Relaxed surfaces of NbSe2Cl2 (P-1)

Miller indices refer to the conventional cell with roughly a = 6.3 Å, b = 6.5 Å, c = 7.3 Å, alpha = 66.9°, beta = 68.7°, gamma = 61.0°. A slab's termination, or an adsorbate's site, needn't be the most stable one. Unless it was free, the lattice is the bulk crystal's, which may come from another functional.

A (214) slab (28 Cl, 14 Nb and 28 Se atoms), relaxed in r2SCAN+rVV10:
70
Lattice="11.4385 0 0 1.793 11.9802 0 0 0 28.9116" pbc="T T F"
Se 6.801 6.511 7.357
Se 6.807 4.218 7.455
Cl 3.657 4.025 8.382
Cl 9.94 4.013 8.45
Cl 4.356 7.736 9.116
Cl 9.223 7.737 9.132
Se 12.505 8.946 9.125
Nb 5.331 5.461 9.247
Se 1.063 6.657 9.237
Nb 8.253 5.464 9.264
Se 6.786 3.964 10.858
Se 6.784 9.466 10.877
Cl 3.448 10.339 10.873
Cl 10.13 10.345 10.877
Se 6.783 11.747 10.854
Nb 2.537 7.902 11.025
Nb 11.045 7.908 11.037
Cl 3.521 5.53 11.181
Cl 10.034 5.555 11.236
Se 6.784 6.24 11.285
Se 10.716 0.142 12.622
Cl 2.584 1.043 12.59
Cl 7.412 1.029 12.592
Se 10.714 2.423 12.584
Nb 5.309 10.61 12.717
Nb 8.261 10.602 12.715
Cl 9.173 8.183 12.846
Se 1.081 6.754 12.885
Cl 4.388 8.184 12.862
Se 12.517 9.035 12.873
Se 5.004 2.81 14.345
Cl 1.701 3.692 14.325
Cl 8.309 3.702 14.331
Se 5.007 5.088 14.356
Nb 0.75 1.273 14.452
Nb 9.25 1.281 14.459
Se 6.785 9.446 14.556
Cl 3.483 10.832 14.581
Cl 10.091 10.842 14.586
Se 6.789 11.724 14.566
Se 10.713 5.499 16.039
Cl 7.404 6.35 16.049
Se 10.711 7.78 16.027
Cl 2.62 6.351 16.066
Nb 3.532 3.932 16.197
Nb 6.483 3.924 16.194
Se 10.723 0.131 16.327
Cl 2.587 1.525 16.32
Cl 7.415 1.511 16.322
Se 10.722 2.412 16.29
Se 5.009 8.294 17.626
Cl 1.758 8.979 17.675
Cl 8.271 9.004 17.731
Nb 9.256 6.632 17.887
Nb 12.186 6.626 17.875
Cl 1.662 4.189 18.035
Cl 8.345 4.195 18.039
Se 5.008 5.068 18.035
Se 5.01 2.787 18.058
Se 5.006 10.57 18.054
Nb 3.539 9.07 19.648
Se 10.729 7.877 19.675
Nb 6.461 9.073 19.664
Se 10.726 5.588 19.787
Cl 2.569 6.797 19.78
Cl 7.436 6.798 19.796
Cl 1.853 10.521 20.462
Cl 8.135 10.509 20.529
Se 4.985 10.315 21.457
Se 4.992 8.023 21.555
